Relaxed surfaces of HgSiTe2 (I4/mcm)

Miller indices refer to the conventional cell with roughly a = 8.6 Å, c = 6.5 Å. A slab's termination, or an adsorbate's site, needn't be the most stable one. Unless it was free, the lattice is the bulk crystal's, which may come from another functional.

A (310) slab (8 Hg, 8 Si and 16 Te atoms), relaxed in r2SCAN+rVV10 with the first 10 atoms held:
32
Lattice="6.466 0 0 3.233 13.9386 0 0 0 26.1052" pbc="T T F"
Si 1.616 4.182 11.659
Si 4.849 4.182 11.659
Te 3.233 2.441 12.529
Te 6.466 11.674 12.705
Hg 4.849 8.363 13.053
Hg 8.082 8.363 13.053
Te 6.466 5.052 13.4
Te 6.466 0.347 13.576
Si 4.849 12.545 14.446
Si 8.082 12.545 14.446
Te 3.233 8.63 7.208
Hg 1.617 5.342 7.352
Hg 4.849 5.342 7.352
Te 6.466 11.273 8.03
Si 4.849 9.556 8.902
Si 8.083 9.556 8.902
Te 6.466 7.803 9.762
Te 6.466 3.309 9.93
Hg 4.848 13.915 10.101
Hg 8.083 13.915 10.101
Te 3.233 10.507 10.601
Te 3.233 5.901 10.746
Te 3.233 10.828 15.35
Te 3.233 6.216 15.455
Hg 1.621 2.795 15.975
Hg 4.845 2.795 15.975
Te 6.466 13.413 16.167
Te 6.466 8.902 16.324
Si 4.848 7.15 17.169
Si 8.084 7.15 17.169
Te 6.466 5.419 18.013
Te 3.233 8.032 18.874

A (110) slab (12 Hg, 12 Si and 24 Te atoms), relaxed in r2SCAN+rVV10:
48
Lattice="6.466 0 0 0 12.4671 0 0 0 32.9606" pbc="T T F"
Hg 1.616 0 7.041
Hg 4.849 0 7.041
Te 0 3.061 8.285
Te 3.233 9.406 8.285
Te 3.233 5.045 10.138
Te 0 7.423 10.138
Si 1.613 3.106 10.217
Si 4.853 3.106 10.217
Si 1.62 9.361 10.217
Si 4.846 9.361 10.217
Te 3.233 1.159 10.256
Te 0 11.308 10.256
Te 0 3.137 12.169
Te 3.233 9.33 12.169
Hg 1.616 6.234 13.282
Hg 4.849 6.234 13.282
Hg 1.616 0 13.398
Hg 4.849 0 13.398
Te 3.233 3.112 14.537
Te 0 9.355 14.537
Te 0 5.063 16.443
Te 3.233 7.404 16.443
Te 0 1.171 16.517
Si 1.616 3.117 16.48
Si 4.85 3.117 16.48
Si 1.617 9.35 16.48
Si 4.849 9.35 16.48
Te 3.233 11.296 16.517
Te 3.233 3.121 18.424
Te 0 9.346 18.424
Hg 1.616 6.234 19.562
Hg 4.849 6.234 19.562
Hg 1.616 0 19.679
Hg 4.849 0 19.679
Te 0 3.096 20.792
Te 3.233 9.371 20.792
Si 1.613 3.128 22.744
Si 4.853 3.128 22.744
Te 3.233 5.074 22.704
Te 0 7.393 22.704
Si 1.62 9.339 22.744
Si 4.846 9.339 22.744
Te 3.233 1.189 22.823
Te 0 11.278 22.823
Te 0 3.172 24.675
Te 3.233 9.295 24.675
Hg 1.616 6.234 25.92
Hg 4.849 6.234 25.92

A (100) slab (6 Hg, 6 Si and 12 Te atoms), relaxed in r2SCAN+rVV10:
24
Lattice="6.466 0 0 0 8.8155 0 0 0 25.8283" pbc="T T F"
Te 0 3.07 7.204
Te 3.233 5.746 7.204
Hg 1.616 0 8.344
Hg 4.849 0 8.344
Si 1.616 4.408 8.588
Si 4.849 4.408 8.588
Te 3.233 3.029 9.967
Te 0 5.787 9.967
Te 0 1.329 11.489
Te 3.233 7.487 11.489
Si 1.616 0 12.914
Si 4.849 0 12.914
Hg 1.616 4.408 12.914
Hg 4.849 4.408 12.914
Te 3.233 1.329 14.339
Te 0 7.487 14.339
Te 0 3.029 15.861
Te 3.233 5.787 15.861
Si 1.616 4.408 17.24
Si 4.849 4.408 17.24
Hg 1.616 0 17.484
Hg 4.849 0 17.484
Te 3.233 3.07 18.624
Te 0 5.746 18.624

A (101) slab (6 Hg, 6 Si and 12 Te atoms), relaxed in r2SCAN+rVV10:
24
Lattice="7.022 0 0 1.4885 6.8625 0 0 0 28.2734" pbc="T T F"
Te 5.861 6.354 6.878
Hg 0.715 0.586 7.668
Te 2.534 3.796 8.051
Si 4.881 4.633 8.087
Te 5.984 3.121 9.718
Si 3.497 2.746 10.159
Hg 7.763 6.298 10.236
Te 2.819 0.389 10.718
Te 2.738 3.952 12.252
Si 2.032 1.589 12.81
Hg 6.305 5.048 12.897
Te 6.581 1.374 13.309
Te 2.998 0.688 14.965
Hg 4.762 3.876 15.376
Si 0.525 0.473 15.463
Te 1.307 4.972 16.022
Te 6.76 1.673 17.556
Hg 3.304 2.626 18.037
Si 7.57 6.178 18.114
Te 5.083 5.803 18.556
Si 6.186 4.291 20.186
Te 1.511 5.128 20.223
Hg 1.842 1.476 20.605
Te 5.206 2.57 21.396

A (211) slab (8 Hg, 8 Si and 16 Te atoms), relaxed in r2SCAN+rVV10:
32
Lattice="7.022 0 0 2.5566 10.6295 0 0 0 26.0413" pbc="T T F"
Hg 6.08 4.989 7.225
Te 8.537 7.862 7.417
Te 5.131 10.498 7.52
Si 7.532 9.93 7.77
Te 2.627 4.126 7.983
Te 6.016 1.474 8.392
Si 3.511 1.901 8.73
Hg 4.757 7.25 8.843
Si 1.977 4.158 10.43
Hg 3.281 9.5 10.528
Te 6.533 4.577 10.815
Te 2.836 1.895 11.167
Te 6.809 8.786 11.457
Te 2.98 6.026 11.809
Hg 6.316 1.167 12.185
Si 7.537 6.469 12.163
Hg 4.751 3.482 13.857
Si 6.086 8.81 13.878
Te 3.622 9.253 14.232
Te 6.814 6.493 14.584
Te 1.209 2.754 14.874
Te 4.534 0.073 15.227
Hg 3.321 5.779 15.513
Si 2.068 0.492 15.611
Hg 8.867 8.029 17.198
Si 7.556 2.749 17.311
Te 5.052 3.175 17.65
Te 1.418 0.523 18.058
Si 6.092 5.348 18.271
Te 1.47 4.781 18.522
Te 5.086 7.417 18.624
Hg 7.544 10.29 18.816

A (110) slab (6 Hg, 6 Si and 12 Te atoms), relaxed in r2SCAN+rVV10 with the first 11 atoms held:
24
Lattice="6.466 0 0 3.233 6.2335 0 0 0 31.7903" pbc="T T F"
Te 6.466 3.117 12.193
Hg 1.616 0 13.364
Hg 4.849 0 13.364
Te 3.233 3.117 14.534
Te 6.466 1.17 16.48
Si 1.616 3.117 16.48
Si 4.849 3.117 16.48
Te 6.466 5.063 16.48
Te 3.233 3.117 18.427
Hg 1.616 0 19.597
Hg 4.849 0 19.597
Hg 1.616 0 7.007
Hg 4.849 0 7.007
Te 6.466 3.117 8.301
Te 3.233 1.171 10.22
Si 4.853 3.117 10.241
Si 8.078 3.117 10.241
Te 3.233 5.062 10.22
Te 6.466 3.117 20.747
Te 3.233 1.176 22.728
Si 4.852 3.117 22.702
Si 8.08 3.117 22.702
Te 3.233 5.058 22.728
Te 6.466 3.117 24.621

A (312) slab (10 Hg, 10 Si and 20 Te atoms), relaxed in r2SCAN+rVV10:
40
Lattice="7.022 0 0 1.0681 16.9474 0 0 0 24.8162" pbc="T T F"
Hg 1.77 16.129 7.176
Te 1.471 12.111 7.588
Te 5.25 15.002 7.813
Te 2.999 1.959 8.052
Si 6.587 13.034 8.54
Te 6.632 4.542 8.672
Si 2.01 3.925 8.807
Hg 6.282 1.087 9.157
Hg 3.066 9.432 9.443
Te 3.058 5.945 9.83
Te 6.671 8.608 10.016
Si 4.447 14.62 10.19
Si 0.556 6.274 10.273
Te 5.326 12.239 10.532
Te 2.008 15.005 10.674
Hg 4.732 2.949 11.349
Hg 1.804 11.414 11.389
Te 5.5 16.255 11.806
Te 1.164 2.003 12.151
Si 6.098 8.146 12.442
Si 3.06 16.577 12.374
Te 6.927 5.773 12.665
Te 3.658 8.468 13.01
Hg 7.354 13.309 13.427
Hg 3.358 4.827 13.467
Te 7.15 9.718 14.142
Te 3.832 12.485 14.284
Si 0.512 1.502 14.543
Si 4.711 10.104 14.626
Te 2.487 16.115 14.8
Te 5.032 1.831 14.986
Hg 6.093 15.292 15.373
Hg 1.808 6.689 15.659
Si 6.08 3.851 16.009
Te 1.458 3.234 16.144
Si 2.572 11.689 16.276
Te 5.091 5.818 16.764
Te 3.909 9.722 17.003
Te 7.687 12.613 17.228
Hg 7.388 8.594 17.64

A (411) slab (12 Hg, 12 Si and 24 Te atoms), relaxed in r2SCAN+rVV10:
48
Lattice="10.9326 0 0 2.1821 11.321 0 0 0 26.3116" pbc="T T F"
Te 4.879 1.898 7.305
Te 0.737 0.875 7.524
Hg 9.961 4.107 7.787
Te 6.633 5.738 8.041
Si 4.858 4.238 8.098
Hg 8.224 1.655 8.503
Si 2.7 1.985 8.607
Te 2.515 4.523 8.897
Te 3.304 8.386 9.246
Hg 8.502 10.651 9.465
Te 10.151 7.352 9.61
Si 3.08 10.864 9.665
Hg 6.659 8.434 10.518
Si 12.169 8.417 10.691
Te 2.864 0.695 10.78
Te 11.939 10.904 11.12
Te 10.517 3.468 11.364
Te 6.415 2.564 11.468
Hg 4.936 6.051 11.512
Si 10.322 5.971 11.712
Hg 3.062 3.784 12.506
Si 8.374 3.591 12.705
Te 1.421 7.019 12.796
Te 8.674 10.052 13.123
Te 8.265 6.072 13.188
Te 4.586 9.105 13.516
Si 6.383 1.211 13.606
Hg 0.763 1.019 13.806
Si 6.617 10.153 14.6
Te 8.341 2.238 14.844
Hg 12.003 10.072 14.8
Te 4.24 1.334 14.947
Te 5 5.219 15.191
Te 0.96 4.108 15.532
Si 4.77 7.706 15.62
Hg 10.279 7.689 15.793
Si 2.926 5.259 16.646
Te 6.788 8.771 16.702
Hg 8.437 5.472 16.846
Te 2.703 7.737 17.066
Te 1.31 0.279 17.414
Si 1.124 2.817 17.704
Hg 6.533 3.147 17.809
Si 9.899 0.565 18.213
Te 10.306 10.385 18.271
Hg 4.796 0.695 18.524
Te 3.088 3.928 18.788
Te 9.878 2.905 19.007

A (411) slab (18 Hg, 18 Si and 36 Te atoms), relaxed in r2SCAN+rVV10:
72
Lattice="10.9326 0 0 2.1821 11.321 0 0 0 32.4015" pbc="T T F"
Te 4.907 1.874 7.262
Te 0.775 0.86 7.524
Hg 10.042 4.093 7.57
Si 4.942 4.165 8.189
Te 6.737 5.643 8.241
Hg 8.265 1.659 8.473
Si 2.754 1.937 8.61
Te 2.616 4.46 9.023
Te 3.294 8.351 9.186
Hg 8.532 10.624 9.448
Te 10.158 7.363 9.517
Si 3.118 10.823 9.649
Hg 6.61 8.42 10.531
Si 12.167 8.397 10.641
Te 2.94 0.599 10.749
Te 12.003 10.877 11.139
Te 10.43 3.458 11.155
Te 6.325 2.525 11.421
Hg 4.818 5.996 11.604
Si 10.286 5.95 11.599
Si 8.333 3.561 12.566
Hg 2.898 3.653 12.681
Te 1.386 6.958 12.721
Te 8.209 6.04 13.038
Te 8.708 10 13.095
Si 6.4 1.164 13.554
Te 4.592 9.11 13.566
Hg 0.903 1.196 13.763
Si 6.674 10.096 14.606
Te 8.419 2.186 14.683
Hg 12.119 10.115 14.714
Te 4.338 1.266 15.011
Te 4.957 5.231 15.28
Te 11.741 4.319 15.681
Si 4.765 7.722 15.675
Hg 10.212 7.723 15.684
Si 2.884 5.315 16.727
Hg 8.369 5.314 16.718
Te 6.84 8.718 16.72
Te 2.691 7.807 17.121
Te 1.129 0.451 17.39
Hg 6.462 2.923 17.687
Te 10.162 10.851 17.719
Si 0.975 2.941 17.796
Hg 4.564 0.52 18.639
Si 9.999 0.552 18.847
Te 3.056 3.928 18.835
Te 9.873 3.037 19.307
Te 10.372 6.997 19.364
Te 6.262 6.079 19.681
Hg 4.75 9.384 19.721
Si 10.248 9.476 19.836
Hg 2.83 7.041 20.797
Si 8.295 7.087 20.803
Te 12.256 10.512 20.981
Te 8.151 9.579 21.247
Te 6.578 2.16 21.263
Te 2.527 1.117 21.653
Si 6.414 4.641 21.76
Hg 1.039 4.617 21.87
Si 4.531 2.215 22.752
Te 8.423 5.674 22.884
Hg 10.049 2.413 22.954
Te 4.354 4.686 23.215
Te 5.032 8.577 23.379
Si 4.894 11.1 23.791
Hg 8.134 0.058 23.929
Te 11.844 7.394 24.161
Si 2.706 8.872 24.212
Hg 8.539 8.944 24.831
Te 4.692 0.856 24.877
Te 2.742 11.163 25.139

A (111) slab (10 Hg, 10 Si and 20 Te atoms), relaxed in r2SCAN+rVV10:
40
Lattice="10.9326 0 0 -3.8242 10.242 0 0 0 25.4792" pbc="T T F"
Hg 0.819 6.939 7.251
Te 5.18 0.407 7.394
Si 3.278 1.647 7.896
Te 3.034 4.102 8.205
Te 0.982 0.808 8.307
Te 6.489 6.877 9.014
Te -1.247 4.371 9.055
Si 0.938 3.151 9.31
Hg -1.079 8.218 9.345
Hg 6.356 3.2 9.631
Si 4.732 8.135 9.877
Te 8.415 0.343 10.334
Te 2.472 7.32 10.512
Te 4.215 0.691 11.421
Si 2.547 9.649 11.545
Si -1.004 4.42 11.581
Hg -2.988 9.529 11.631
Hg 4.524 4.531 11.656
Te 1.133 3.092 11.834
Te -0.857 6.736 12.592
Te 7.965 3.506 12.887
Te 5.975 7.15 13.645
Hg 10.096 0.713 13.849
Hg 2.584 5.71 13.823
Si 4.561 0.593 13.934
Si 8.113 5.822 13.899
Te 2.893 9.551 14.058
Te 4.637 2.922 14.968
Te -1.307 9.899 15.145
Si 2.377 2.107 15.602
Hg 0.753 7.042 15.848
Hg 8.187 2.024 16.134
Si 6.171 7.091 16.169
Te 8.355 5.871 16.424
Te 0.62 3.365 16.465
Te 6.127 9.434 17.172
Te 4.074 6.14 17.274
Si 3.83 8.595 17.584
Te 1.929 9.835 18.086
Hg 6.289 3.303 18.228

A (431) slab (14 Hg, 14 Si and 28 Te atoms), relaxed in r2SCAN+rVV10:
56
Lattice="7.022 0 0 -3.3973 21.0345 0 0 0 26.4832" pbc="T T F"
Te 2.836 2.856 7.097
Hg 3.248 9.172 7.685
Te -0.782 19.689 8.027
Si 1.615 19.191 8.421
Te 6.064 0.403 8.497
Hg 1.567 11.69 8.481
Si 3.569 0.957 8.551
Te 2.632 17.124 8.742
Te -0.204 8.406 8.776
Si 2.075 3.698 9.35
Hg 0.176 14.318 9.286
Te -0.392 4.223 9.458
Te 3.042 5.952 9.968
Si 0.567 6.455 10.169
Hg -1.126 16.931 10.2
Te 3.721 13.781 10.553
Te 2.809 1.77 10.821
Si -0.968 9.153 11.062
Hg -2.606 19.624 11.175
Te 3.575 9.622 11.31
Te -0.014 11.398 11.744
Hg 6.329 1.431 11.982
Si 4.528 11.866 11.986
Te 0.909 19.343 12.211
Te -0.177 7.2 12.468
Hg 4.784 4.176 12.763
Si 3.05 14.608 12.84
Te 0.596 15.208 12.901
Te 4.097 16.791 13.582
Si 1.643 17.39 13.643
Hg 3.306 6.789 13.72
Te 1.246 3.765 14.016
Te 3.784 12.656 14.273
Hg 1.761 9.533 14.501
Si 0.164 20.132 14.497
Te -2.315 20.601 14.739
Te 4.516 1.342 15.173
Hg 0.277 12.375 15.308
Si 2.036 1.811 15.421
Te 5.281 9.195 15.662
Te 0.972 18.217 15.93
Si 0.501 4.509 16.314
Hg -1.203 15.067 16.283
Te 5.048 5.012 16.515
Te 1.46 6.741 17.025
Si -1.007 7.266 17.134
Hg -2.505 17.681 17.198
Te 1.272 2.558 17.707
Te 2.061 14.874 17.741
Si 4.521 10.007 17.932
Te 2.026 10.561 17.986
Hg 3.126 20.309 18.002
Si 3.078 12.808 18.062
Te -1.547 12.31 18.456
Hg 4.842 1.792 18.798
Te 5.254 8.108 19.386

A (201) slab (12 Hg, 12 Si and 24 Te atoms), relaxed in r2SCAN+rVV10:
48
Lattice="8.8155 0 0 0 15.6508 0 0 0 23.8186" pbc="T T F"
Te 1.453 7.121 7.154
Te 2.954 14.946 7.154
Hg 8.711 1.126 7.261
Hg 4.513 8.952 7.261
Te 3.133 3.616 7.351
Te 1.274 11.441 7.351
Si 3.827 1.475 7.944
Si 0.581 9.301 7.944
Te 7.506 4.338 8.867
Te 5.717 12.163 8.867
Si 0.02 6.447 9.137
Si 4.388 14.273 9.137
Hg 4.602 6.418 9.191
Hg 8.622 14.244 9.191
Te 5.678 0.81 9.463
Te 7.545 8.635 9.463
Te 1.336 1.649 10.784
Te 3.072 9.475 10.784
Hg 4.462 3.824 10.946
Hg 8.761 11.649 10.946
Si 0.024 3.807 10.953
Si 4.384 11.632 10.953
Te 1.413 5.907 11.173
Te 2.995 13.732 11.173
Te 5.821 6.884 12.646
Te 7.402 14.71 12.646
Hg 4.353 1.142 12.873
Si 8.792 1.158 12.866
Hg 0.055 8.967 12.873
Si 4.432 8.984 12.866
Te 7.48 3.316 13.035
Te 5.744 11.142 13.035
Te 3.138 4.156 14.355
Te 1.27 11.981 14.355
Hg 0.194 6.373 14.627
Hg 4.214 14.198 14.627
Si 4.428 6.343 14.682
Si 8.796 14.169 14.682
Te 1.31 0.628 14.952
Te 3.098 8.453 14.952
Si 4.989 3.49 15.874
Si 8.234 11.315 15.874
Te 5.682 1.35 16.468
Te 7.541 9.175 16.468
Hg 0.105 3.839 16.558
Hg 4.303 11.665 16.558
Te 5.861 5.67 16.664
Te 7.362 13.496 16.664

A (332) slab (12 Hg, 12 Si and 24 Te atoms), relaxed in r2SCAN+rVV10:
48
Lattice="11.5294 0 0 0 12.4671 0 0 0 24.7478" pbc="T T F"
Te 4.947 3.117 7.661
Si 2.633 3.117 7.886
Hg 6.47 6.445 7.929
Hg 6.47 12.256 7.929
Te 8.807 3.117 7.965
Te 1.116 1.167 8.071
Te 1.116 5.067 8.071
Si 11.174 3.117 8.8
Te 2.039 9.35 8.816
Si 11.311 9.35 9.366
Te 9.805 7.409 9.721
Te 9.805 11.291 9.721
Hg 3.924 6.359 9.788
Hg 3.924 12.341 9.788
Te 5.985 9.35 10.03
Si 8.418 3.117 10.459
Si 8.416 9.35 10.631
Te 7.019 1.169 11.268
Te 10.807 3.117 11.301
Te 7.019 5.064 11.268
Hg 1.344 6.338 11.531
Hg 1.344 12.362 11.531
Te 3.24 3.117 11.59
Si 5.697 3.117 12.194
Si 5.832 9.35 12.553
Hg 10.185 0.105 13.217
Hg 10.185 6.129 13.217
Te 8.289 9.35 13.158
Te 0.723 9.35 13.447
Te 4.51 7.403 13.48
Te 4.51 11.298 13.48
Si 3.114 3.117 14.117
Si 3.112 9.35 14.289
Te 5.544 3.117 14.718
Hg 7.606 0.126 14.959
Te 1.725 1.176 15.027
Te 1.725 5.058 15.027
Hg 7.606 6.108 14.959
Si 0.218 3.117 15.382
Te 9.49 3.117 15.932
Si 0.355 9.35 15.947
Te 10.414 7.4 16.676
Te 10.414 11.301 16.676
Hg 5.059 0.211 16.818
Hg 5.059 6.022 16.818
Te 2.722 9.35 16.783
Si 8.896 9.35 16.861
Te 6.582 9.35 17.086
